Relaxed point defects in Zr2GaC (P63/mmc)

Each is one defect in a periodic cell, named by the atoms that it adds and removes. Nearby atoms may have rearranged, and its site needn't be the most stable one. Unless it was free, the lattice is the bulk crystal's, which may come from another functional.

P in place of one C atom (C17Ga18PZr36), relaxed in r2SCAN:
72
Lattice="-9.997 0 0 4.9985 -8.6577 0 0 0 14.1505" pbc="T T T"
C -3.328 -5.763 0
C 3.328 -5.763 0
C -4.998 -2.886 0.015
C -1.671 -2.894 0
C 1.671 -2.894 0
C -6.655 0 0
C -3.342 0 0
P 0 0 0
Zr 0 -7.693 1.259
Zr -3.214 -7.627 1.345
Zr 3.214 -7.627 1.345
Zr -4.998 -4.797 1.268
Zr -1.664 -4.811 1.259
Zr 1.664 -4.811 1.259
Zr 0 -2.061 1.345
Zr -6.653 -1.931 1.268
Zr -3.344 -1.931 1.268
Ga -4.998 -6.701 3.547
Ga -6.666 -3.848 3.537
Ga -3.331 -3.848 3.537
Ga -8.303 -0.978 3.547
Ga -4.998 -0.961 3.537
Ga -1.694 -0.978 3.547
Ga -1.589 -6.689 3.565
Ga 1.589 -6.689 3.565
Ga 0 -3.937 3.565
Zr -3.332 -7.695 5.804
Zr 0 -7.698 5.821
Zr 3.332 -7.695 5.804
Zr -4.998 -4.81 5.815
Zr -1.668 -4.809 5.821
Zr 1.668 -4.809 5.821
Zr -6.665 -1.924 5.815
Zr -3.332 -1.924 5.815
Zr 0 -1.925 5.804
C -3.335 -5.776 7.075
C 0 -5.772 7.082
C 3.335 -5.776 7.075
C -4.998 -2.886 7.068
C -1.664 -2.881 7.075
C 1.664 -2.881 7.075
C -6.67 0 7.075
C -3.327 0 7.075
C 0 0 7.075
Zr -4.998 -6.733 8.346
Zr -1.666 -6.734 8.336
Zr 1.666 -6.734 8.336
Zr -6.666 -3.849 8.329
Zr -3.331 -3.849 8.329
Zr 0 -3.848 8.336
Zr -8.33 -0.962 8.346
Zr -4.998 -0.96 8.329
Zr -1.667 -0.962 8.346
Ga -3.304 -7.679 10.604
Ga 0 -7.697 10.613
Ga 3.304 -7.679 10.604
Ga -1.667 -4.809 10.613
Ga 1.667 -4.809 10.613
Ga -4.998 -4.72 10.585
Ga -6.587 -1.969 10.585
Ga -3.41 -1.969 10.585
Ga 0 -1.957 10.604
Zr -4.998 -6.597 12.806
Zr -8.212 -1.03 12.806
Zr -1.785 -1.03 12.806
Zr -1.655 -6.727 12.882
Zr 1.655 -6.727 12.882
Zr 0 -3.861 12.882
Zr -6.662 -3.846 12.892
Zr -3.335 -3.846 12.892
Zr -4.998 -0.965 12.892
C 0 -5.772 14.135
